Relaxed structures: F-43m BeS(110) on I-42d CuInS2(101)

6 cells of BeS(110) on 3 of CuInS2(101), with [1-10] along [11-1]; the film is strained by +3.3% and −1.5% in the plane and −0.7% along its normal. The learned potential PET-MAD placed the film on the substrate, for up to three pairs of terminations. DFT then relaxed up to 6 Å on each side of the interface, with the rest of the substrate held and the rest of the film rigid, and the same atoms of each slab alone.

The strained slab of F-43m BeS(110) alone (66 Be and 66 S atoms), relaxed in r2SCAN+rVV10:
132
Lattice="-2.7485 6.1944 0 -13.7427 -6.1944 0 0 0 30.24" pbc="T T F"
S -11.722 -4.532 6.527
S -7.141 -2.467 6.527
S -13.097 -1.435 6.527
S -2.561 -0.402 6.527
S -8.515 0.63 6.527
S -3.935 2.695 6.527
Be -13.3 -3.38 6.997
Be -8.719 -1.315 6.996
Be -14.674 -0.283 6.997
Be -4.138 0.75 6.997
Be -10.093 1.782 6.996
Be -5.513 3.847 6.997
Be -10.619 -4.03 8.239
Be -6.039 -1.965 8.238
Be -11.993 -0.933 8.239
Be -1.458 0.099 8.239
Be -7.413 1.132 8.238
Be -2.832 3.197 8.239
S -10.161 -1.968 8.295
S -5.58 0.097 8.295
S -11.535 1.129 8.295
S -0.999 2.162 8.295
S -6.954 3.194 8.295
S -2.374 5.259 8.295
S -11.752 -4.542 9.997
Be -13.593 -3.511 10.018
S -7.171 -2.477 9.997
S -13.126 -1.445 9.997
Be -9.013 -1.446 10.018
Be -14.968 -0.414 10.018
S -2.59 -0.412 9.997
S -8.545 0.62 9.997
Be -4.432 0.619 10.018
Be -10.387 1.651 10.018
S -3.964 2.685 9.997
Be -5.806 3.716 10.018
Be -10.62 -4.028 11.705
S -10.158 -1.964 11.705
Be -6.039 -1.964 11.705
Be -11.994 -0.931 11.705
S -5.577 0.1 11.705
Be -1.458 0.101 11.705
S -11.532 1.133 11.705
Be -7.414 1.134 11.705
S -0.996 2.165 11.705
S -6.951 3.198 11.705
Be -2.833 3.198 11.705
S -2.371 5.262 11.705
S -11.761 -4.545 13.413
Be -13.598 -3.512 13.413
S -7.181 -2.481 13.413
S -13.136 -1.448 13.413
Be -9.017 -1.447 13.413
Be -14.972 -0.415 13.413
S -2.6 -0.416 13.413
S -8.555 0.617 13.413
Be -4.436 0.617 13.413
Be -10.391 1.65 13.413
S -3.974 2.681 13.413
Be -5.81 3.715 13.413
Be -10.62 -4.028 15.12
S -10.158 -1.964 15.12
Be -6.039 -1.964 15.12
Be -11.994 -0.931 15.12
S -5.577 0.1 15.12
Be -1.458 0.101 15.12
S -11.532 1.133 15.12
Be -7.414 1.134 15.12
S -0.996 2.165 15.12
S -6.951 3.198 15.12
Be -2.833 3.198 15.12
S -2.371 5.262 15.12
S -11.761 -4.545 16.828
Be -13.598 -3.512 16.828
S -7.181 -2.481 16.828
S -13.136 -1.448 16.828
Be -9.017 -1.447 16.828
Be -14.972 -0.415 16.828
S -2.6 -0.416 16.828
S -8.555 0.617 16.828
Be -4.436 0.617 16.828
Be -10.391 1.65 16.828
S -3.974 2.681 16.828
Be -5.81 3.715 16.828
Be -10.62 -4.028 18.536
S -10.158 -1.964 18.536
Be -6.039 -1.964 18.536
Be -11.994 -0.931 18.536
S -5.577 0.1 18.536
Be -1.458 0.101 18.536
S -11.532 1.133 18.536
Be -7.414 1.134 18.536
S -0.996 2.165 18.536
S -6.951 3.198 18.536
Be -2.833 3.198 18.536
S -2.371 5.262 18.536
S -11.755 -4.542 20.242
Be -13.594 -3.51 20.215
S -7.175 -2.477 20.242
S -13.13 -1.445 20.242
Be -9.013 -1.445 20.215
Be -14.968 -0.413 20.215
S -2.594 -0.413 20.242
S -8.549 0.62 20.242
Be -4.432 0.62 20.215
Be -10.387 1.652 20.215
S -3.968 2.685 20.242
Be -5.806 3.717 20.215
S -10.162 -1.964 21.934
S -5.581 0.101 21.934
S -11.536 1.133 21.934
S -1 2.166 21.934
S -6.955 3.198 21.934
S -2.374 5.263 21.934
Be -10.619 -4.026 21.981
Be -6.038 -1.961 21.981
Be -11.993 -0.929 21.981
Be -1.457 0.104 21.981
Be -7.412 1.136 21.981
Be -2.831 3.201 21.981
Be -13.283 -3.368 23.211
Be -8.702 -1.303 23.211
Be -14.657 -0.271 23.211
Be -4.121 0.762 23.211
Be -10.076 1.794 23.211
Be -5.495 3.859 23.211
S -11.715 -4.524 23.703
S -7.134 -2.459 23.703
S -13.089 -1.427 23.703
S -2.553 -0.395 23.703
S -8.508 0.638 23.703
S -3.927 2.703 23.703

The interface (66 Be, 30 Cu, 30 In and 126 S atoms), relaxed in r2SCAN+rVV10:
252
Lattice="-2.7485 6.1944 0 -13.7427 -6.1944 0 0 0 56" pbc="T T F"
S -12.39 -0.529 6.852
S -6.893 -0.529 6.852
S -1.396 -0.528 6.852
S -14.881 -2.906 8.052
S -9.383 -2.906 8.052
In -13.353 1.217 8.136
In -7.856 1.217 8.136
In -2.358 1.217 8.136
S -6.635 3.288 8.052
In -10.977 -1.175 8.717
In -5.48 -1.175 8.717
In -2.731 5.019 8.717
S -12.477 -5.368 9.634
S -9.729 0.827 9.634
S -4.232 0.827 9.634
Cu -13.845 -3.522 9.992
Cu -8.348 -3.522 9.992
Cu -5.6 2.672 9.992
S -12.506 -1.733 10.636
S -7.009 -1.733 10.636
S -4.26 4.461 10.636
Cu -13.725 0.115 11.238
Cu -8.227 0.115 11.238
Cu -2.73 0.115 11.238
S -9.634 -4.272 11.748
S -6.885 1.922 11.748
S -1.388 1.922 11.748
In -10.994 -2.343 12.496
In -5.497 -2.343 12.496
In -2.749 3.852 12.496
S -14.957 -0.489 13.111
S -9.46 -0.489 13.111
S -3.963 -0.489 13.111
In -13.743 -4.83 13.727
In -10.994 1.364 13.727
In -5.497 1.364 13.727
S -12.368 -2.906 14.486
S -6.871 -2.906 14.486
S -4.123 3.289 14.486
Cu -13.743 -1.123 14.959
Cu -8.246 -1.123 14.959
Cu -2.748 -1.123 14.959
S -12.528 0.73 15.575
S -7.031 0.73 15.575
S -1.534 0.73 15.575
Cu -10.994 -3.611 16.19
Cu -8.246 2.584 16.19
Cu -2.749 2.584 16.19
S -15.117 -1.828 16.663
S -9.62 -1.828 16.663
S -4.123 -1.828 16.663
In -13.743 -6.098 17.422
In -10.994 0.097 17.422
In -5.497 0.096 17.422
S -12.209 -4.244 18.038
S -9.46 1.95 18.038
S -3.963 1.95 18.038
In -13.743 -2.391 18.654
In -8.246 -2.391 18.654
In -5.497 3.803 18.654
S -12.368 -0.467 19.412
S -6.871 -0.467 19.412
S -1.374 -0.467 19.412
Cu -10.994 -4.878 19.885
Cu -8.246 1.316 19.885
Cu -2.749 1.316 19.885
S -9.78 -3.025 20.501
S -7.031 3.17 20.501
S -1.534 3.17 20.501
Cu -10.994 -1.171 21.117
Cu -5.497 -1.171 21.117
Cu -2.749 5.023 21.117
S -15.117 0.611 21.59
S -9.62 0.611 21.59
S -4.123 0.611 21.59
In -13.743 -3.659 22.348
In -8.246 -3.659 22.348
In -5.497 2.536 22.348
S -12.209 -1.805 22.964
S -6.712 -1.805 22.964
S -3.963 4.389 22.964
In -13.743 0.048 23.58
In -8.246 0.048 23.58
In -2.749 0.048 23.58
S -9.62 -4.222 24.339
S -6.871 1.973 24.339
S -1.374 1.973 24.339
Cu -10.994 -2.439 24.811
Cu -5.497 -2.439 24.811
Cu -2.749 3.755 24.811
S -15.277 -0.586 25.427
S -9.78 -0.586 25.427
S -4.282 -0.586 25.427
Cu -5.492 1.262 26.025
Cu -13.837 -4.989 26.124
Cu -11.055 1.216 26.107
S -12.337 -3.256 26.485
S -9.669 3.026 26.45
S -4.181 3.104 26.477
In -13.673 -1.3 27.194
In -8.161 -1.168 27.223
In -2.77 -1.159 27.292
S -6.75 0.779 27.869
S -12.108 0.429 28.035
S -1.3 0.694 28.047
In -10.951 -3.857 28.459
In -8.344 2.574 28.486
In -2.879 2.6 28.513
S -4.566 -1.358 28.995
S -15.19 -1.639 29.116
S -9.378 -2.078 29.197
Cu -10.802 -0.412 29.835
Cu -13.763 -6.135 29.909
Cu -5.68 0.482 29.918
S -12.495 -4.284 30.323
S -9.462 1.368 30.325
Cu -14.367 -3.168 30.447
S -4.517 2.429 30.361
Cu -8.6 -3.722 30.466
Cu -6.359 3.584 30.489
S -11.208 -1.565 31.991
S -6.613 0.298 32.015
S -3.417 5.454 31.981
Be -11.624 -3.652 32.09
Be -8.386 1.436 32.099
S -12.558 1.54 32.144
Be -3.758 3.349 32.085
S -1.902 2.427 32.187
S -7.842 3.445 32.196
Be -6.765 -1.639 32.444
Be -12.777 -0.445 32.454
Be -2.192 0.449 32.47
Be -10.048 -1.124 33.713
Be -16.007 -0.123 33.705
Be -5.46 0.88 33.725
S -12.759 -4.256 33.782
Be -14.552 -3.222 33.84
S -8.201 -2.197 33.781
S -14.167 -1.138 33.777
S -3.612 -0.153 33.795
S -9.562 0.909 33.78
Be -11.383 1.945 33.811
S -4.947 2.916 33.788
Be -6.749 3.96 33.851
Be -11.622 -3.747 35.485
S -11.158 -1.679 35.467
Be -7.039 -1.673 35.508
Be -12.992 -0.637 35.508
S -6.576 0.38 35.476
Be -2.452 0.389 35.513
S -12.531 1.42 35.512
Be -8.417 1.408 35.486
S -1.988 2.452 35.519
S -7.952 3.475 35.521
Be -3.826 3.47 35.489
S -3.371 5.543 35.465
S -12.762 -4.264 37.197
Be -14.598 -3.231 37.197
S -8.181 -2.199 37.197
S -14.136 -1.167 37.197
Be -10.017 -1.166 37.197
Be -15.973 -0.134 37.197
S -3.6 -0.134 37.197
S -9.555 0.898 37.197
Be -5.436 0.899 37.197
Be -11.392 1.931 37.197
S -4.974 2.963 37.197
Be -6.811 3.996 37.197
Be -11.621 -3.747 38.904
S -11.159 -1.683 38.904
Be -7.04 -1.682 38.904
Be -12.995 -0.65 38.904
S -6.578 0.382 38.904
Be -2.459 0.383 38.904
S -12.533 1.414 38.904
Be -8.414 1.415 38.904
S -1.997 2.446 38.904
S -7.952 3.479 38.904
Be -3.833 3.48 38.904
S -3.371 5.544 38.904
S -12.762 -4.264 40.612
Be -14.598 -3.231 40.612
S -8.181 -2.199 40.612
S -14.136 -1.167 40.612
Be -10.017 -1.166 40.612
Be -15.973 -0.134 40.612
S -3.6 -0.134 40.612
S -9.555 0.898 40.612
Be -5.436 0.899 40.612
Be -11.392 1.931 40.612
S -4.974 2.963 40.612
Be -6.811 3.996 40.612
Be -11.621 -3.747 42.32
S -11.159 -1.683 42.32
Be -7.04 -1.682 42.32
Be -12.995 -0.65 42.32
S -6.578 0.382 42.32
Be -2.459 0.383 42.32
S -12.533 1.414 42.32
Be -8.414 1.415 42.32
S -1.997 2.446 42.32
S -7.952 3.479 42.32
Be -3.833 3.48 42.32
S -3.371 5.544 42.32
S -12.762 -4.264 44.028
Be -14.598 -3.231 44.028
S -8.181 -2.199 44.028
S -14.136 -1.167 44.028
Be -10.017 -1.166 44.028
Be -15.973 -0.134 44.028
S -3.6 -0.134 44.028
S -9.555 0.898 44.028
Be -5.436 0.899 44.028
Be -11.392 1.931 44.028
S -4.974 2.963 44.028
Be -6.811 3.996 44.028
Be -11.617 -3.745 45.707
S -11.153 -1.68 45.734
Be -7.036 -1.68 45.707
Be -12.991 -0.648 45.707
S -6.572 0.385 45.734
Be -2.455 0.385 45.707
S -12.527 1.417 45.734
Be -8.41 1.417 45.707
S -1.991 2.45 45.734
S -7.946 3.482 45.734
Be -3.829 3.482 45.707
S -3.365 5.547 45.734
S -12.766 -4.264 47.426
S -8.185 -2.199 47.426
S -14.14 -1.166 47.426
S -3.604 -0.134 47.426
S -9.559 0.898 47.426
S -4.978 2.963 47.426
Be -14.597 -3.228 47.473
Be -10.016 -1.164 47.473
Be -15.971 -0.131 47.473
Be -5.435 0.901 47.473
Be -11.39 1.933 47.473
Be -6.809 3.998 47.473
Be -11.306 -3.603 48.703
Be -6.725 -1.538 48.703
Be -12.68 -0.505 48.703
Be -2.144 0.527 48.703
Be -8.099 1.559 48.703
Be -3.518 3.624 48.703
S -11.112 -1.662 49.195
S -6.531 0.403 49.195
S -12.486 1.435 49.195
S -1.95 2.468 49.195
S -7.905 3.5 49.195
S -3.325 5.565 49.195
